Relaxed structures: Cmcm BaZnOS(010) on Cmcm TlI(010)

4 cells of BaZnOS(010) on 4 of TlI(010), with [10-1] along [10-1]; the film is strained by +4.8% and −4.6% in the plane and −0.6% along its normal. The learned potential PET-MAD placed the film on the substrate, for up to three pairs of terminations. DFT then relaxed up to 6 Å on each side of the interface, with the rest of the substrate held and the rest of the film rigid, and the same atoms of each slab alone.

The interface (24 Ba, 24 I, 24 O, 24 S, 24 Tl and 24 Zn atoms), relaxed in r2SCAN+rVV10:
144
Lattice="4.5926 5.2152 0 -9.1852 10.4305 0 0 0 50.4" pbc="T T F"
Tl -2.298 3.899 6.634
Tl 2.294 3.899 6.634
Tl -6.891 9.114 6.634
Tl -2.298 9.114 6.634
I -0.006 1.3 6.993
I -4.598 6.515 6.993
I -0.006 6.515 6.993
I -4.598 11.73 6.993
I -2.289 3.916 9.945
I 2.303 3.916 9.945
I -6.882 9.131 9.945
I -2.289 9.131 9.945
Tl 0.001 1.306 10.307
Tl -4.592 6.521 10.307
Tl 0.001 6.521 10.307
Tl -4.592 11.737 10.307
Tl 0 3.911 13.046
Tl -4.593 9.127 13.046
Tl 0 9.127 13.046
Tl -4.593 14.342 13.046
I -2.296 6.519 13.444
I 2.296 6.519 13.444
I -6.889 11.734 13.444
I -2.296 11.734 13.444
I 0 3.911 16.367
I -4.593 9.127 16.367
I 0 9.127 16.367
I -4.593 14.342 16.367
Tl -2.296 6.519 16.766
Tl 2.296 6.519 16.766
Tl -6.889 11.734 16.766
Tl -2.296 11.734 16.766
Tl -2.354 3.839 19.404
Tl 2.367 3.878 19.354
Tl -2.261 9.195 19.652
I -4.577 6.61 19.796
I 0.061 1.29 19.903
I -0.037 6.386 19.927
I -4.489 11.854 19.884
Tl -6.851 9.174 20.324
I -2.68 3.883 22.564
Tl -0.416 6.465 23.123
I -2.448 9.213 23.054
Tl 3.275 5.782 23.206
Tl -4.697 6.569 23.25
Tl -5.369 11.523 23.352
I -7.606 8.896 23.916
I 0.844 2.758 24.214
S -3.012 3.95 26.163
S 2.776 5.301 26.159
S -4.114 7.791 26.17
S -5.207 11.726 26.247
Ba -8.12 11.116 27.192
Ba -0.094 4.554 27.256
Zn -3.542 5.867 27.325
Zn 2.19 7.244 27.29
Ba -1.256 8.499 27.328
Zn -4.662 9.739 27.304
Ba -2.381 12.43 27.303
Zn -5.838 13.746 27.256
O 1.896 2.96 28.539
O -4.384 14.071 28.549
O -0.941 2.339 28.582
O -2.082 6.232 28.598
O 0.751 6.852 28.582
O -6.125 9.444 28.588
O -3.209 10.096 28.58
O -0.399 10.765 28.624
Zn 0.495 2.633 29.867
Ba -2.957 3.935 29.912
Ba 2.783 5.256 29.878
Zn -0.654 6.528 29.895
Ba -4.115 7.83 29.927
Zn -7.571 9.168 29.872
Zn -1.823 10.448 29.915
Ba -5.269 11.758 29.869
S -8.125 11.115 31.047
S -2.417 12.414 31.048
S -0.075 4.58 31.06
S -1.237 8.488 31.069
S -3.538 5.891 32.474
S 2.203 7.194 32.474
S -4.686 9.802 32.474
S -5.834 13.713 32.474
Ba 0.482 2.63 33.605
Ba -0.666 6.541 33.605
Ba -7.555 9.149 33.605
Ba -1.814 10.452 33.605
Zn -2.962 3.935 33.66
Zn 2.779 5.239 33.66
Zn -4.11 7.847 33.66
Zn -5.258 11.758 33.66
O -1.526 4.262 34.944
O 4.214 5.566 34.944
O -2.675 8.174 34.944
O -3.823 12.085 34.944
O 1.349 4.907 34.951
O -5.54 7.514 34.951
O 0.201 8.818 34.951
O -6.688 11.426 34.951
Zn -0.091 4.586 36.234
Zn -1.239 8.497 36.234
Zn -8.128 11.105 36.234
Zn -2.387 12.409 36.234
Ba -3.536 5.888 36.288
Ba 2.205 7.192 36.288
Ba -4.684 9.8 36.288
Ba -5.832 13.711 36.288
S 0.481 2.631 37.42
S -0.667 6.542 37.42
S -7.556 9.15 37.42
S -1.815 10.454 37.42
S -2.964 3.935 38.856
S 2.777 5.239 38.856
S -4.112 7.846 38.856
S -5.26 11.758 38.856
Ba -0.094 4.586 40.012
Zn -3.539 5.89 40.007
Zn 2.201 7.194 40.007
Ba -1.242 8.498 40.012
Zn -4.688 9.802 40.007
Ba -8.131 11.105 40.012
Ba -2.39 12.409 40.012
Zn -5.836 13.713 40.007
O -0.984 2.295 41.328
O 1.931 2.962 41.316
O -2.132 6.207 41.328
O 0.783 6.873 41.316
O -6.106 9.481 41.316
O -3.28 10.118 41.328
O -0.366 10.785 41.316
O -4.429 14.029 41.328
Zn 0.479 2.63 42.63
Ba -2.963 3.929 42.575
Ba 2.778 5.233 42.575
Zn -0.669 6.542 42.63
Ba -4.111 7.841 42.575
Zn -7.558 9.149 42.63
Zn -1.817 10.453 42.63
Ba -5.259 11.752 42.575
S -0.095 4.588 43.759
S -1.243 8.499 43.759
S -8.132 11.107 43.759
S -2.391 12.411 43.759

The strained slab of Cmcm BaZnOS(010) alone (24 Ba, 24 O, 24 S and 24 Zn atoms), relaxed in r2SCAN+rVV10:
96
Lattice="4.5926 5.2152 0 -9.1852 10.4305 0 0 0 30.72" pbc="T T F"
S -2.963 3.943 6.558
S 2.78 5.248 6.558
S -4.111 7.855 6.558
S -5.259 11.766 6.558
Ba -0.091 4.595 7.73
Zn -3.536 5.899 7.677
Zn 2.205 7.203 7.677
Ba -1.241 8.507 7.732
Zn -4.684 9.811 7.678
Ba -8.127 11.114 7.734
Ba -2.389 12.418 7.732
Zn -5.832 13.722 7.678
O -0.929 2.327 8.989
O 1.895 2.956 8.99
O -2.076 6.236 8.988
O 0.749 6.864 8.991
O -6.142 9.474 8.99
O -3.224 10.148 8.988
O -0.401 10.778 8.99
O -4.372 14.057 8.988
Zn 0.483 2.641 10.306
Ba -2.961 3.943 10.293
Ba 2.778 5.248 10.293
Zn -0.665 6.551 10.306
Ba -4.11 7.855 10.293
Zn -7.554 9.158 10.306
Zn -1.813 10.463 10.306
Ba -5.258 11.767 10.294
S -0.092 4.595 11.464
S -1.239 8.507 11.463
S -8.129 11.114 11.462
S -2.387 12.418 11.463
S -3.536 5.9 12.876
S 2.205 7.204 12.876
S -4.684 9.812 12.876
S -5.832 13.723 12.876
Ba 0.484 2.639 14.007
Ba -0.664 6.55 14.007
Ba -7.553 9.158 14.007
Ba -1.812 10.462 14.007
Zn -2.96 3.945 14.062
Zn 2.781 5.248 14.062
Zn -4.108 7.856 14.062
Zn -5.256 11.768 14.062
O -1.525 4.272 15.346
O 4.216 5.576 15.346
O -2.673 8.183 15.346
O -3.821 12.095 15.346
O 1.351 4.916 15.353
O -5.538 7.524 15.353
O 0.203 8.828 15.353
O -6.686 11.435 15.353
Zn -0.089 4.595 16.636
Zn -1.237 8.507 16.636
Zn -8.126 11.114 16.636
Zn -2.385 12.418 16.636
Ba -3.534 5.898 16.69
Ba 2.207 7.202 16.69
Ba -4.682 9.809 16.69
Ba -5.83 13.721 16.69
S 0.483 2.64 17.822
S -0.665 6.552 17.822
S -7.554 9.159 17.822
S -1.813 10.463 17.822
S -2.962 3.944 19.258
S 2.779 5.248 19.258
S -4.11 7.856 19.258
S -5.258 11.767 19.258
Ba -0.092 4.596 20.414
Zn -3.538 5.9 20.409
Zn 2.203 7.204 20.409
Ba -1.24 8.507 20.414
Zn -4.686 9.811 20.409
Ba -8.129 11.115 20.414
Ba -2.388 12.418 20.414
Zn -5.834 13.723 20.409
O -0.982 2.305 21.73
O 1.932 2.971 21.718
O -2.131 6.216 21.73
O 0.784 6.883 21.718
O -6.105 9.49 21.718
O -3.279 10.127 21.73
O -0.364 10.794 21.718
O -4.427 14.039 21.73
Zn 0.481 2.64 23.032
Ba -2.961 3.939 22.976
Ba 2.78 5.242 22.976
Zn -0.667 6.551 23.032
Ba -4.109 7.85 22.976
Zn -7.556 9.159 23.032
Zn -1.815 10.463 23.032
Ba -5.258 11.761 22.976
S -0.093 4.597 24.161
S -1.241 8.509 24.161
S -8.13 11.116 24.161
S -2.39 12.42 24.161
